Relaxed structures from a DFT study of AlH2(N(CH3)2) adsorbed on Al/Rh-terminated RhAl(110)

They can include metastable forms and reference structures, such as a clean host or a free molecule. Learned potentials proposed many of the starting structures, and made any amorphous part.

A slab (Al33C2H8NRh32), relaxed in rev-vdW-DF2 with the first 32 atoms held:
76
Lattice="10.3569 0 0 -3.4523 9.7646 0 0 0 25" pbc="T T F"
Rh 0.863 1.221 6
Al 3.452 1.221 6
Rh 6.042 1.221 6
Al 8.631 1.221 6
Al 0 3.662 6
Rh 2.589 3.662 6
Al 5.178 3.662 6
Rh 7.768 3.662 6
Rh -0.863 6.103 6
Al 1.726 6.103 6
Rh 4.315 6.103 6
Al 6.905 6.103 6
Al -1.726 8.544 6
Rh 0.863 8.544 6
Al 3.452 8.544 6
Rh 6.042 8.544 6
Al 0 0 8.114
Rh 2.589 0 8.114
Al 5.178 0 8.114
Rh 7.768 0 8.114
Rh -0.863 2.441 8.114
Al 1.726 2.441 8.114
Rh 4.315 2.441 8.114
Al 6.905 2.441 8.114
Al -1.726 4.882 8.114
Rh 0.863 4.882 8.114
Al 3.452 4.882 8.114
Rh 6.042 4.882 8.114
Rh -2.589 7.324 8.114
Al 0 7.324 8.114
Rh 2.589 7.324 8.114
Al 5.179 7.324 8.114
Rh 0.827 1.244 10.211
Al 3.455 1.218 10.239
Rh 6.047 1.217 10.182
Al 8.617 1.2 10.246
Rh 7.8 3.636 10.209
Rh 2.555 3.688 10.211
Al 5.178 3.662 10.24
Rh -0.828 6.08 10.209
Al 1.74 6.123 10.246
Rh 4.311 6.106 10.183
Al 6.902 6.105 10.239
Al -1.726 8.544 10.24
Rh 0.868 8.54 10.182
Rh 6.037 8.547 10.183
Al 0 3.662 10.257
Al 3.452 8.544 10.26
Rh 4.332 2.438 12.242
Rh 6.028 4.884 12.242
Rh 7.762 7.335 12.242
Rh -0.855 9.75 12.242
Rh 7.772 0.004 12.264
Rh 2.587 7.318 12.265
Al 5.177 0.001 12.447
Al 1.802 2.387 12.37
Rh 9.481 2.416 12.424
Al 6.875 2.453 12.429
Rh 0.881 4.902 12.425
Al 3.484 4.87 12.432
Al 8.559 4.933 12.369
Al -0.021 7.347 12.429
Al 5.182 7.321 12.447
Al -3.43 9.738 12.432
H 9.169 2.089 14.011
H 1.088 5.3 14.014
Al 0.022 3.644 14.319
N 0.057 3.614 16.098
H 9.212 1.881 16.273
H 1.27 5.337 16.284
C -0.619 2.61 16.906
C 0.766 4.588 16.912
H 0.101 2.056 17.538
H 1.533 4.099 17.542
H 8.994 3.076 17.579
H 0.072 5.123 17.588

A slab (Al33C2H8NRh32), relaxed in rev-vdW-DF2 with the first 32 atoms held:
76
Lattice="10.3569 0 0 -3.4523 9.7646 0 0 0 25" pbc="T T F"
Rh 0.863 1.221 6
Al 3.452 1.221 6
Rh 6.042 1.221 6
Al 8.631 1.221 6
Al 0 3.662 6
Rh 2.589 3.662 6
Al 5.178 3.662 6
Rh 7.768 3.662 6
Rh -0.863 6.103 6
Al 1.726 6.103 6
Rh 4.315 6.103 6
Al 6.905 6.103 6
Al -1.726 8.544 6
Rh 0.863 8.544 6
Al 3.452 8.544 6
Rh 6.042 8.544 6
Al 0 0 8.114
Rh 2.589 0 8.114
Al 5.178 0 8.114
Rh 7.768 0 8.114
Rh -0.863 2.441 8.114
Al 1.726 2.441 8.114
Rh 4.315 2.441 8.114
Al 6.905 2.441 8.114
Al -1.726 4.882 8.114
Rh 0.863 4.882 8.114
Al 3.452 4.882 8.114
Rh 6.042 4.882 8.114
Rh -2.589 7.324 8.114
Al 0 7.324 8.114
Rh 2.589 7.324 8.114
Al 5.179 7.324 8.114
Rh 0.828 1.243 10.208
Al 3.455 1.219 10.239
Rh 6.046 1.218 10.183
Al 8.616 1.201 10.246
Rh 7.802 3.636 10.212
Rh 2.557 3.687 10.208
Al 5.179 3.662 10.24
Rh -0.827 6.08 10.212
Al 1.74 6.123 10.246
Rh 4.309 6.107 10.182
Al 6.901 6.105 10.24
Al -1.726 8.544 10.24
Rh 0.867 8.541 10.183
Rh 6.036 8.548 10.182
Al 0.001 3.661 10.258
Al 3.452 8.544 10.26
Rh 4.327 2.441 12.242
Rh 6.023 4.886 12.242
Rh 7.758 7.34 12.242
Rh -0.859 9.754 12.242
Rh 7.769 0.006 12.265
Rh 2.584 7.32 12.265
Al 5.173 0.004 12.448
Al 1.796 2.392 12.367
Rh 9.472 2.423 12.424
Al 6.871 2.454 12.434
Rh 0.873 4.908 12.425
Al 3.479 4.871 12.427
Al 8.551 4.938 12.37
Al 5.179 7.323 12.447
Al -0.024 7.351 12.434
Al -3.433 9.743 12.427
H 9.331 1.985 14.009
H 1.237 5.186 14.011
Al -0.051 3.696 14.319
N -0.129 3.75 16.095
H 8.987 2.046 16.271
H 1.075 5.48 16.275
C -0.87 2.794 16.903
C 0.53 4.762 16.906
H 8.711 3.302 17.508
H -0.204 5.328 17.509
H -0.201 2.257 17.603
H 1.255 4.305 17.606

A slab (Al33C2H8NRh32), relaxed in rev-vdW-DF2 with the first 32 atoms held:
76
Lattice="10.3569 0 0 -3.4523 9.7646 0 0 0 25" pbc="T T F"
Rh 0.863 1.221 6
Al 3.452 1.221 6
Rh 6.042 1.221 6
Al 8.631 1.221 6
Al 0 3.662 6
Rh 2.589 3.662 6
Al 5.178 3.662 6
Rh 7.768 3.662 6
Rh -0.863 6.103 6
Al 1.726 6.103 6
Rh 4.315 6.103 6
Al 6.905 6.103 6
Al -1.726 8.544 6
Rh 0.863 8.544 6
Al 3.452 8.544 6
Rh 6.042 8.544 6
Al 0 0 8.114
Rh 2.589 0 8.114
Al 5.178 0 8.114
Rh 7.768 0 8.114
Rh -0.863 2.441 8.114
Al 1.726 2.441 8.114
Rh 4.315 2.441 8.114
Al 6.905 2.441 8.114
Al -1.726 4.882 8.114
Rh 0.863 4.882 8.114
Al 3.452 4.882 8.114
Rh 6.042 4.882 8.114
Rh -2.589 7.324 8.114
Al 0 7.324 8.114
Rh 2.589 7.324 8.114
Al 5.179 7.324 8.114
Rh 0.836 1.24 10.197
Al 3.454 1.217 10.241
Rh 6.048 1.212 10.182
Al 8.622 1.212 10.248
Rh 2.593 3.666 10.178
Al 5.182 3.658 10.232
Rh 7.804 3.652 10.219
Rh -0.862 6.095 10.198
Al 1.729 6.107 10.238
Rh 4.309 6.106 10.181
Al 6.909 6.097 10.247
Al -1.724 8.546 10.229
Rh 0.87 8.54 10.185
Rh 6.03 8.552 10.178
Al -0.001 3.675 10.275
Al 3.448 8.536 10.256
Rh 4.335 2.433 12.24
Rh 6.017 4.876 12.229
Rh 7.754 7.352 12.225
Rh -0.861 9.75 12.235
Rh 0.856 4.848 12.303
Rh 2.574 7.293 12.262
Rh 4.313 9.759 12.257
Al 0.019 0 12.431
Al 1.785 2.424 12.38
Rh 9.501 2.414 12.395
Al 6.908 2.456 12.385
Al -0.007 7.293 12.426
Al 5.171 7.309 12.408
Al 1.716 9.747 12.431
Al 3.428 4.859 12.48
Al 8.548 4.976 12.781
H 9.368 2.13 14.017
Al 0.021 3.771 14.427
N -1.583 4.83 14.796
H 7.473 3.162 15.068
H -0.43 6.605 15.057
C 7.687 4.14 15.521
H 6.761 4.741 15.496
C -1.299 6.097 15.504
H -2.163 6.781 15.452
H 0.781 3.359 15.769
H 7.974 3.975 16.574
H -1.066 5.896 16.564
